Relaxed structures: P63/mmc MoS2(0001) on Fm-3m CeO2(111)

4 cells of MoS2(0001) on 3 of CeO2(111), with [2-1-10] along [1-21]; the film is strained by +4.6% and +4.6% in the plane and −1.8% along its normal. The learned potential PET-MAD placed the film on the substrate, for up to three pairs of terminations. DFT then relaxed up to 6 Å on each side of the interface, with the rest of the substrate held and the rest of the film rigid, and the same atoms of each slab alone.

The strained slab of P63/mmc MoS2(0001) alone (16 Mo and 32 S atoms), relaxed in r2SCAN+rVV10:
48
Lattice="0 6.6408 0 -5.7511 -3.3204 0 0 0 34.56" pbc="T T F"
S -5.5 -0.936 6.636
S -2.624 0.724 6.636
S -5.5 2.384 6.636
S -2.624 4.044 6.636
Mo -4.542 -2.597 8.147
Mo -1.666 -0.937 8.147
Mo -4.542 0.724 8.147
Mo -1.666 2.384 8.147
S -5.5 -0.937 9.658
S -2.625 0.724 9.658
S -5.5 2.384 9.659
S -2.624 4.044 9.659
S -4.546 -2.601 12.721
S -1.671 -0.941 12.721
S -4.546 0.719 12.721
S -1.671 2.38 12.721
Mo -5.504 -0.942 14.237
Mo -2.628 0.718 14.237
Mo -5.504 2.378 14.237
Mo -2.628 4.038 14.237
S -4.547 -2.604 15.754
S -1.671 -0.944 15.754
S -4.547 0.717 15.754
S -1.671 2.377 15.754
S -5.505 -0.943 18.809
S -2.629 0.717 18.809
S -5.505 2.377 18.809
S -2.629 4.037 18.809
Mo -4.547 -2.603 20.324
Mo -1.671 -0.942 20.324
Mo -4.547 0.718 20.324
Mo -1.671 2.378 20.324
S -5.505 -0.944 21.84
S -2.629 0.716 21.84
S -5.505 2.376 21.84
S -2.629 4.037 21.84
S -4.547 -2.594 24.882
S -1.671 -0.934 24.882
S -4.547 0.726 24.882
S -1.671 2.386 24.882
Mo -5.504 -0.937 26.399
Mo -2.629 0.724 26.399
Mo -5.504 2.384 26.399
Mo -2.629 4.044 26.399
S -4.546 -2.597 27.915
S -1.67 -0.937 27.915
S -4.546 0.723 27.915
S -1.67 2.383 27.915
